Relaxed structures from a DFT study of the Σ83 (735)[11-2] symmetric tilt grain boundary in rock-salt HfN

They can include metastable forms and reference structures, such as a clean host or a free molecule. Learned potentials proposed many of the starting structures, and made any amorphous part.

One form of the boundary (48 Hf and 48 N atoms), relaxed in r2SCAN:
96
Lattice="5.5424 0 0 -0.9237 8.4156 0 0 0 25.5051" pbc="T T T"
N 1.355 2.197 0.169
Hf -0.519 5.655 0.395
N 4.102 0.687 0.635
Hf 2.249 4.135 0.904
N 0.385 7.591 1.146
Hf 5.04 2.594 1.4
N 3.147 6.054 1.644
Hf 2.254 1.082 1.864
N 0.406 4.521 2.148
Hf 4.083 7.951 2.43
N 3.197 2.985 2.625
Hf 1.299 6.447 2.881
N 0.418 1.471 3.162
Hf 4.053 4.958 3.4
N 2.271 8.368 3.617
Hf 1.407 3.371 3.932
N -0.549 6.836 4.155
Hf 4.114 1.948 4.422
N 2.21 5.377 4.556
Hf 1.294 0.323 4.864
N 5.112 3.779 4.982
N 2.257 2.181 5.579
Hf 3.239 7.137 5.59
Hf 0.332 5.541 5.799
N 5.056 0.794 5.932
Hf 0.617 2.479 7.188
Hf 3.394 1.234 7.271
N 1.385 4.547 7.261
N 4.314 6.156 7.322
Hf 3.243 4.34 8.133
N 5.167 0.978 8.599
Hf 0.476 5.797 8.742
N 2.355 2.422 8.923
Hf 3.359 7.389 9.088
N -0.421 3.99 9.519
Hf 1.431 0.533 9.667
N 2.402 5.451 9.843
Hf 4.236 2.066 10.165
N -0.411 7.027 10.415
Hf 1.454 3.555 10.648
N 3.312 0.134 10.928
Hf 4.178 5.139 11.178
N 0.533 1.641 11.401
Hf 1.453 6.596 11.621
N 3.292 3.166 11.914
Hf 4.216 8.125 12.124
N 0.506 4.691 12.418
Hf 2.367 1.24 12.678
N 3.264 6.218 12.922
Hf 5.137 2.761 13.147
N 0.517 7.728 13.388
Hf 2.37 4.281 13.657
N 4.233 0.824 13.899
Hf -0.422 5.822 14.153
N 1.472 2.362 14.397
Hf 2.365 7.334 14.617
N 4.212 3.895 14.9
Hf 0.536 0.465 15.182
N 1.422 5.431 15.378
Hf 3.319 1.969 15.634
N 4.201 6.944 15.914
Hf 0.566 3.457 16.153
N 2.347 0.047 16.369
Hf 3.212 5.045 16.685
N 5.168 1.579 16.908
Hf 0.505 6.468 17.175
N 2.409 3.038 17.308
Hf 3.325 8.093 17.616
N -0.493 4.636 17.734
Hf 1.379 1.278 18.343
N 2.361 6.234 18.331
Hf 4.287 2.874 18.552
N -0.437 7.621 18.685
Hf 4.002 5.937 19.941
N 3.234 3.868 20.014
Hf 1.225 7.182 20.024
N 0.305 2.26 20.074
Hf 1.375 4.075 20.885
N -0.549 7.437 21.351
Hf 4.143 2.619 21.494
N 2.263 5.994 21.675
Hf 1.26 1.027 21.84
N 5.039 4.426 22.272
Hf 3.188 7.883 22.42
N 2.216 2.964 22.596
Hf 0.382 6.349 22.918
N 5.029 1.388 23.168
Hf 3.165 4.861 23.401
N 1.307 8.282 23.681
Hf 0.441 3.277 23.931
N 4.086 6.775 24.154
Hf 3.166 1.82 24.374
N 1.326 5.249 24.667
Hf 0.403 0.291 24.876
N 4.113 3.725 25.171
Hf 2.252 7.176 25.43

One form of the boundary (50 Hf and 50 N atoms), relaxed in r2SCAN:
100
Lattice="5.5424 0 0 -0.9237 8.4156 0 0 0 26.1097" pbc="T T T"
N 5.085 1.082 0.253
Hf 3.212 4.538 0.49
N 1.393 7.972 0.748
Hf 0.477 2.987 1.015
N 4.155 6.458 1.236
Hf 3.221 1.501 1.438
N 1.378 4.94 1.753
Hf -0.481 8.371 2.039
N 4.158 3.401 2.234
Hf 2.372 6.82 2.563
N 1.371 1.868 2.734
Hf -0.454 5.419 2.988
N 4.162 0.384 3.169
Hf 2.273 3.749 3.558
N 0.553 7.234 3.685
Hf 5.144 2.185 4.137
N 3.159 5.675 4.194
Hf 2.37 0.729 4.347
N 0.433 4.219 4.494
N 3.3 2.614 5.144
Hf 1.389 6.016 5.72
N 0.575 1.239 5.812
Hf 4.211 4.617 5.784
Hf 4.237 7.783 6.511
N 0.475 4.392 7.07
Hf 2.317 0.868 7.176
N 3.199 5.89 7.285
Hf 5.16 2.39 7.501
N 0.461 7.414 7.818
Hf 2.28 3.987 8.127
N 4.214 0.468 8.251
Hf -0.463 5.514 8.609
N 1.361 2.06 8.837
Hf 2.308 7.005 8.994
N 4.183 3.573 9.379
Hf 0.432 0.145 9.55
N 1.398 5.095 9.828
Hf 3.254 1.631 10.054
N 4.148 6.62 10.327
Hf 0.466 3.15 10.542
N 1.386 8.134 10.817
Hf 3.222 4.698 11.101
N 5.082 1.235 11.315
Hf 0.492 6.212 11.584
N 2.314 2.748 11.795
Hf 3.249 7.711 12.055
N -0.461 4.281 12.322
Hf 1.368 0.853 12.57
N 2.321 5.799 12.805
Hf 4.156 2.34 13.047
N -0.467 7.333 13.308
Hf 1.407 3.878 13.544
N 3.226 0.444 13.803
Hf 4.141 5.428 14.07
N 0.464 1.958 14.291
Hf 1.398 6.915 14.493
N 3.24 3.476 14.808
Hf 5.1 0.044 15.094
N 0.461 5.015 15.289
Hf 2.246 1.596 15.617
N 3.248 6.548 15.789
Hf 5.072 2.996 16.042
N 0.457 8.031 16.224
Hf 2.346 4.666 16.613
N 4.065 1.181 16.74
N 1.46 2.74 17.249
Hf -0.526 6.23 17.192
Hf 2.249 7.686 17.402
N 4.185 4.196 17.549
N 1.319 5.802 18.198
Hf 3.23 2.399 18.775
Hf 0.407 3.798 18.839
N 4.043 7.177 18.867
Hf 0.382 0.633 19.566
N 4.143 4.024 20.125
Hf 2.302 7.548 20.23
N 1.42 2.525 20.34
Hf -0.542 6.026 20.556
N 4.157 1.002 20.872
Hf 2.339 4.428 21.181
N 0.405 7.947 21.305
Hf 5.082 2.902 21.664
N 3.257 6.355 21.892
Hf 2.311 1.411 22.049
N 0.436 4.843 22.433
Hf 4.187 8.271 22.605
N 3.22 3.321 22.883
Hf 1.365 6.785 23.109
N 0.471 1.795 23.382
Hf 4.152 5.265 23.597
N 3.233 0.282 23.872
Hf 1.396 3.718 24.156
N -0.463 7.18 24.37
Hf 4.126 2.204 24.638
N 2.305 5.667 24.85
Hf 1.37 0.705 25.11
N 5.079 4.135 25.377
Hf 3.251 7.562 25.625
N 2.298 2.616 25.86
Hf 0.463 6.076 26.102

One form of the boundary (48 Hf and 48 N atoms), relaxed in r2SCAN:
96
Lattice="5.5424 0 0 -0.9237 8.4156 0 0 0 25.1951" pbc="T T T"
N 1.072 1.995 0.106
Hf 4.749 5.451 0.332
N 3.822 0.47 0.607
Hf 1.977 3.928 0.862
N 0.115 7.378 1.099
Hf 4.786 2.368 1.357
N 2.903 5.85 1.61
Hf 1.972 0.896 1.85
N 0.148 4.319 2.095
Hf 3.801 7.764 2.411
N 2.921 2.811 2.576
Hf 1.053 6.289 2.833
N 0.21 1.245 3.158
Hf 3.831 4.718 3.373
N 1.969 8.166 3.592
Hf 1.156 3.179 3.931
N 4.668 6.67 4.125
Hf 3.901 1.697 4.27
N 1.965 5.15 4.372
Hf 1.161 0.14 4.866
N 4.873 3.578 4.98
N 2.047 2.055 5.606
Hf 0.089 5.459 5.681
Hf 2.832 6.785 5.683
N 1.749 5.011 6.969
Hf 3.542 1.402 7.122
Hf 0.797 2.923 7.217
N 4.487 6.44 7.259
N 1.822 7.997 7.806
Hf 3.519 4.555 8.03
N 5.391 1.15 8.292
Hf 0.818 6.176 8.486
N 2.584 2.64 8.696
Hf 3.644 7.593 8.91
N -0.117 4.178 9.258
Hf 1.68 0.75 9.43
N 2.66 5.692 9.712
Hf 4.481 2.259 9.999
N -0.118 7.22 10.254
Hf 1.699 3.748 10.426
N 3.565 0.327 10.705
Hf 4.485 5.304 10.998
N 0.78 1.841 11.205
Hf 1.732 6.814 11.47
N 3.545 3.381 11.722
Hf 4.486 8.342 11.958
N 0.793 4.889 12.221
Hf 2.62 1.449 12.455
N 3.547 6.42 12.703
Hf -0.131 2.964 12.929
N 0.797 7.946 13.204
Hf 2.642 4.487 13.459
N 4.504 1.038 13.697
Hf -0.167 6.048 13.955
N 1.716 2.566 14.208
Hf 2.647 7.52 14.448
N 4.471 4.096 14.692
Hf 0.818 0.651 15.009
N 1.698 5.605 15.173
Hf 3.565 2.126 15.431
N 4.408 7.17 15.755
Hf 0.788 3.697 15.971
N 2.65 0.25 16.189
Hf 3.463 5.236 16.529
N -0.049 1.746 16.722
Hf 0.717 6.718 16.867
N 2.654 3.265 16.969
Hf 3.458 8.276 17.463
N -0.255 4.837 17.577
N 2.572 6.361 18.204
Hf 1.787 1.63 18.28
Hf 4.53 2.957 18.278
N 2.87 3.405 19.567
Hf 1.076 7.014 19.719
Hf 3.821 5.492 19.815
N 0.131 1.976 19.857
N 2.797 0.419 20.403
Hf 1.1 3.86 20.627
N -0.772 7.266 20.89
Hf 3.801 2.24 21.084
N 2.035 5.776 21.294
Hf 0.974 0.823 21.508
N 4.735 4.238 21.856
Hf 2.938 7.666 22.027
N 1.959 2.724 22.31
Hf 0.138 6.157 22.597
N 4.736 1.196 22.851
Hf 2.919 4.667 23.023
N 1.053 8.088 23.303
Hf 0.134 3.112 23.596
N 3.839 6.574 23.802
Hf 2.887 1.601 24.067
N 1.073 5.035 24.319
Hf 0.133 0.074 24.556
N 3.825 3.526 24.819
Hf 1.999 6.967 25.053

One form of the boundary (98 Hf and 98 N atoms), relaxed in r2SCAN:
196
Lattice="6.4661 -8.4156 0 4.6186 8.4156 0 0 0 25.6032" pbc="T T T"
Hf 6.921 -2.234 0.052
Hf 5.975 6.17 0.09
N 5.956 -7.21 0.316
N 5.048 1.202 0.334
Hf 4.124 -3.759 0.55
Hf 3.218 4.657 0.575
N 2.268 -0.317 0.837
N 7.82 -0.319 0.811
Hf 6.907 -5.316 1.085
Hf 5.953 3.121 1.13
N 5.048 -1.839 1.279
N 4.157 6.545 1.34
Hf 3.181 1.622 1.538
Hf 8.721 1.604 1.531
N 7.846 -3.373 1.821
N 6.89 5.047 1.845
Hf 0.406 0.073 2.092
Hf 5.915 0.095 2.087
N 5.077 -4.896 2.234
N 4.136 3.54 2.357
Hf 3.248 -1.472 2.617
Hf 8.793 -1.428 2.557
N 1.343 2.019 2.817
N 6.837 1.998 2.809
Hf 5.977 -2.875 3.026
Hf 5.039 5.474 3.241
N 4.118 0.538 3.253
N 9.674 0.468 3.26
Hf 7.804 3.889 3.501
Hf 2.26 3.972 3.554
N 6.959 -1.062 3.732
N 1.356 -1.085 3.906
Hf 6.004 -6.138 4.122
Hf 5.096 2.392 4.222
N 4.121 -2.59 4.254
N 9.649 -2.498 4.296
Hf 2.296 0.806 4.392
Hf 7.799 0.77 4.353
N 6.922 -4.079 4.489
N 6.054 4.28 4.636
N 6.973 -7.29 5.739
Hf 5.186 -3.805 5.715
Hf 2.415 -2.317 5.708
N 6.113 1.208 5.745
Hf 7.896 -2.343 5.751
Hf 4.256 7.409 5.781
N 3.332 2.531 5.967
N 8.894 2.636 6.174
Hf 5.219 -0.729 6.307
N 6.985 -4.173 6.976
Hf 2.331 0.684 7.111
Hf 7.953 0.832 7.111
N 4.162 -2.623 7.209
N 3.209 5.827 7.154
Hf 5.11 2.254 7.328
Hf 6.116 -6.177 7.365
N 1.349 -1.195 7.534
Hf 2.448 3.775 7.625
N 6.966 -1.123 7.664
Hf 7.908 3.821 7.925
N 4.285 0.36 8.119
N 9.761 0.397 8.216
Hf 5.083 5.387 8.312
Hf 6.05 -3.013 8.468
N 6.949 1.925 8.671
N 1.425 1.969 8.665
Hf 3.259 -1.56 8.86
Hf 8.811 -1.528 8.866
N 4.16 3.443 9.099
N 5.115 -4.975 9.182
Hf 0.474 -0.041 9.366
Hf 6.027 0.006 9.406
N 7.903 -3.436 9.641
N 6.939 4.98 9.644
Hf 3.263 1.522 9.857
Hf 8.795 1.561 9.963
N 4.188 6.465 10.097
N 5.107 -1.912 10.175
Hf 6.049 3.041 10.337
Hf 6.992 -5.382 10.381
N 2.339 -0.408 10.649
N 7.886 -0.41 10.646
Hf 3.258 4.569 10.84
Hf 4.168 -3.831 10.906
N 6.04 -7.291 11.138
N 5.116 1.131 11.142
Hf 6.972 -2.318 11.441
Hf 6.026 6.09 11.368
N 2.341 2.64 11.623
N 7.87 2.657 11.656
Hf 4.183 -0.81 11.877
Hf 9.742 -0.803 11.87
N 6.019 -4.25 12.126
N 5.106 4.165 12.105
Hf 1.4 0.719 12.377
Hf 6.974 0.718 12.404
N 8.827 -2.752 12.607
N 3.264 -2.731 12.626
Hf 5.11 -6.17 12.892
Hf 4.164 2.234 12.853
N 6.036 -1.202 13.136
N 5.129 7.21 13.118
Hf 7.867 -4.657 13.377
Hf 6.961 3.759 13.352
N 3.265 0.319 13.613
N 8.817 0.317 13.638
Hf 5.131 -3.121 13.932
Hf 4.178 5.316 13.887
N 6.928 -6.545 14.141
N 6.037 1.839 14.081
Hf 2.364 -1.604 14.332
Hf 7.904 -1.622 14.339
N 4.194 -5.047 14.647
N 3.239 3.373 14.622
Hf 5.17 -0.095 14.889
Hf 10.679 -0.073 14.893
N 6.008 4.896 15.036
N 6.949 -3.54 15.159
Hf 2.291 1.428 15.359
Hf 7.837 1.472 15.419
N 4.247 -1.998 15.61
N 9.742 -2.019 15.618
Hf 5.108 2.875 15.827
Hf 6.046 -5.474 16.042
N 1.41 -0.468 16.061
N 6.967 -0.538 16.055
Hf 3.28 -3.889 16.303
Hf 8.825 -3.972 16.356
N 4.125 1.062 16.533
N 9.728 1.085 16.708
Hf 5.081 6.138 16.924
Hf 5.988 -2.392 17.023
N 1.435 2.498 17.098
N 6.964 2.59 17.055
Hf 3.286 -0.77 17.155
Hf 8.789 -0.806 17.194
N 4.162 4.079 17.29
N 5.031 -4.28 17.438
N 4.972 -1.208 18.546
Hf 8.67 2.317 18.509
Hf 5.899 3.805 18.517
N 4.112 7.29 18.541
Hf 6.828 -7.409 18.582
Hf 3.189 2.343 18.553
N 7.753 -2.531 18.769
N 2.191 -2.636 18.975
Hf 5.866 0.729 19.108
N 4.099 4.173 19.777
Hf 3.131 -0.832 19.912
Hf 8.754 -0.684 19.913
N 7.876 -5.827 19.956
N 6.923 2.623 20.011
Hf 5.975 -2.254 20.129
Hf 4.969 6.177 20.167
N 9.736 1.195 20.336
Hf 8.637 -3.775 20.427
N 4.118 1.123 20.465
Hf 3.176 -3.821 20.726
N 6.799 -0.36 20.92
N 1.324 -0.397 21.017
Hf 6.001 -5.387 21.114
Hf 5.035 3.013 21.27
N 9.66 -1.969 21.466
N 4.136 -1.925 21.473
Hf 2.273 1.528 21.668
Hf 7.825 1.56 21.661
N 6.925 -3.443 21.9
N 5.97 4.975 21.984
Hf 5.057 -0.006 22.207
Hf 10.61 0.041 22.168
N 4.146 -4.98 22.446
N 3.181 3.436 22.442
Hf 7.822 -1.522 22.659
Hf 2.29 -1.561 22.765
N 6.897 -6.465 22.899
N 5.977 1.912 22.976
Hf 5.035 -3.041 23.138
Hf 4.093 5.382 23.182
N 3.198 0.41 23.447
N 8.746 0.408 23.45
Hf 7.826 -4.569 23.642
Hf 6.916 3.831 23.707
N 5.969 -1.131 23.944
N 5.045 7.291 23.94
Hf 5.059 -6.09 24.169
Hf 4.113 2.318 24.242
N 8.744 -2.64 24.425
N 3.215 -2.657 24.458
Hf 1.343 0.803 24.672
Hf 6.902 0.81 24.679
N 5.979 -4.165 24.906
N 5.066 4.25 24.928
Hf 4.111 -0.718 25.205
Hf 9.685 -0.719 25.179
N 7.821 2.731 25.428
N 2.257 2.752 25.408

The cleaved cell (48 Hf and 48 N atoms, net moment 1.3 μB), relaxed in r2SCAN:
96
Lattice="5.5424 0 0 -0.9237 8.4156 0 0 0 38.5051" pbc="T T F"
N 4.224 2.955 6.995
N 1.399 4.609 7.48
Hf 3.372 1.313 7.671
Hf 0.487 2.839 7.959
N 4.21 6.216 8.008
Hf 3.275 4.399 8.2
N 5.082 0.912 8.834
Hf 0.498 5.843 8.801
N 2.435 2.417 9.233
Hf 3.364 7.332 9.483
N -0.35 3.927 9.716
Hf 1.396 0.485 10.029
N 2.377 5.437 10.211
Hf 4.217 2.005 10.552
N -0.375 6.968 10.725
Hf 1.519 3.527 10.963
N 3.308 0.09 11.259
Hf 4.246 5.087 11.489
N 0.542 1.628 11.738
Hf 1.449 6.59 11.965
N 3.317 3.155 12.249
Hf 4.233 8.112 12.482
N 0.555 4.658 12.712
Hf 2.38 1.21 12.995
N 3.295 6.177 13.202
Hf 5.16 2.726 13.44
N 0.529 7.701 13.715
Hf 2.373 4.257 13.962
N 4.238 0.801 14.231
Hf -0.398 5.784 14.469
N 1.486 2.33 14.728
Hf 2.387 7.284 14.933
N 4.225 3.847 15.205
Hf 0.553 0.422 15.498
N 1.441 5.39 15.701
Hf 3.336 1.929 15.962
N 4.217 6.914 16.233
Hf 0.578 3.434 16.477
N 2.368 0.014 16.685
Hf 3.231 5.021 16.994
N 5.187 1.546 17.223
Hf 0.522 6.437 17.48
N 2.424 3.006 17.62
Hf 3.341 8.059 17.941
N -0.477 4.605 18.06
Hf 1.388 1.245 18.664
N 2.374 6.198 18.651
Hf 4.295 2.842 18.863
N -0.417 7.591 19
Hf 4.021 5.897 20.248
N 3.245 3.825 20.333
Hf 1.24 7.14 20.342
N 0.317 2.228 20.388
Hf 1.389 4.034 21.196
N -0.535 7.396 21.664
Hf 4.162 2.583 21.813
N 2.275 5.951 21.99
Hf 1.275 0.984 22.183
N 5.055 4.388 22.583
Hf 3.207 7.843 22.722
N 2.228 2.929 22.912
Hf 0.398 6.308 23.237
N 5.035 1.352 23.48
Hf 3.169 4.817 23.725
N 1.317 8.245 24
Hf 0.445 3.245 24.245
N 4.091 6.743 24.471
Hf 3.185 1.781 24.687
N 1.337 5.213 24.982
Hf 0.4 0.27 25.193
N 4.12 3.687 25.496
Hf 2.263 7.15 25.73
N 1.375 2.162 26.006
Hf -0.493 5.611 26.206
N 4.12 0.657 26.47
Hf 2.25 4.101 26.715
N 0.386 7.567 26.946
Hf 5.042 2.563 27.23
N 3.158 6.024 27.431
Hf 2.29 1.034 27.726
N 0.415 4.469 27.961
Hf 4.101 7.915 28.261
N 3.216 2.93 28.478
Hf 1.269 6.421 28.675
N 0.42 1.449 28.967
Hf 4.069 4.913 29.2
N 2.242 8.342 29.442
Hf 1.395 3.386 29.811
N -0.523 6.822 29.936
Hf 4.114 2.009 30.353
N 2.192 5.348 30.408
Hf 1.386 0.383 30.736
N 5.116 3.838 30.818
Hf 3.14 7.163 31.099
N 2.285 2.137 31.203
Hf 0.346 5.699 31.51

The cleaved cell (48 Hf and 48 N atoms, net moment 0.2 μB), relaxed in r2SCAN:
96
Lattice="5.5424 0 0 -0.9237 8.4156 0 0 0 38.5051" pbc="T T F"
N 1.416 4.555 6.576
N 4.189 6.209 7.083
Hf 0.551 2.819 7.268
Hf 3.202 4.459 7.537
Hf 0.481 5.87 7.85
N 5.214 0.968 7.985
N 2.298 2.472 8.391
Hf 3.403 7.509 8.428
N -0.364 3.966 8.819
Hf 1.473 0.536 9.136
N 2.378 5.464 9.303
Hf 4.139 2.024 9.56
N -0.426 7.003 9.795
Hf 1.427 3.569 10.146
N 3.324 0.097 10.303
Hf 4.246 5.092 10.561
N 0.523 1.63 10.821
Hf 1.47 6.615 11.024
N 3.305 3.178 11.328
Hf 4.185 8.154 11.555
N 0.517 4.723 11.842
Hf 2.405 1.242 12.083
N 3.299 6.208 12.295
Hf 5.16 2.744 12.545
N 0.526 7.722 12.78
Hf 2.353 4.289 13.046
N 4.239 0.82 13.323
Hf -0.407 5.81 13.557
N 1.467 2.361 13.822
Hf 2.376 7.319 14.045
N 4.222 3.877 14.292
Hf 0.537 0.448 14.581
N 1.431 5.418 14.785
Hf 3.325 1.954 15.027
N 4.21 6.941 15.317
Hf 0.586 3.468 15.586
N 2.359 0.051 15.779
Hf 3.22 5.058 16.09
N 5.18 1.577 16.307
Hf 0.516 6.475 16.563
N 2.426 3.029 16.706
Hf 3.335 8.087 17.029
N -0.481 4.633 17.151
N 2.369 6.227 17.748
Hf 1.388 1.271 17.758
Hf 4.289 2.871 17.952
N -0.428 7.621 18.091
Hf 4.015 5.917 19.341
N 3.232 3.848 19.417
Hf 1.23 7.165 19.427
N 0.312 2.252 19.48
Hf 1.379 4.059 20.289
N -0.543 7.424 20.753
Hf 4.15 2.605 20.902
N 2.271 5.981 21.072
Hf 1.263 1.008 21.27
N 5.04 4.417 21.664
Hf 3.196 7.866 21.829
N 2.218 2.952 22.007
Hf 0.39 6.334 22.318
N 5.029 1.377 22.569
Hf 3.165 4.848 22.806
N 1.307 8.276 23.079
Hf 0.428 3.276 23.338
N 4.091 6.765 23.561
Hf 3.18 1.808 23.772
N 1.332 5.235 24.079
Hf 0.405 0.291 24.281
N 4.113 3.711 24.575
Hf 2.246 7.176 24.818
N 1.369 2.181 25.09
Hf -0.515 5.64 25.29
N 4.107 0.675 25.558
Hf 2.264 4.105 25.812
N 0.393 7.582 26.023
Hf 5.038 2.597 26.327
N 3.148 6.046 26.523
Hf 2.265 1.057 26.826
N 0.404 4.517 27.04
Hf 4.123 7.926 27.347
N 3.189 2.994 27.542
Hf 1.266 6.44 27.763
N 0.435 1.477 28.056
Hf 4.036 4.955 28.321
N 2.256 8.36 28.521
Hf 1.441 3.358 28.891
N -0.519 6.815 29.067
Hf 4.206 2.012 29.285
N 2.178 5.338 29.518
Hf 1.233 0.363 29.816
N -0.415 3.866 29.887
Hf 3.118 7.239 30.187
N 2.365 2.17 30.474
Hf 0.379 5.624 30.604
N 4.915 0.76 30.952
Hf 3.239 1.11 31.929
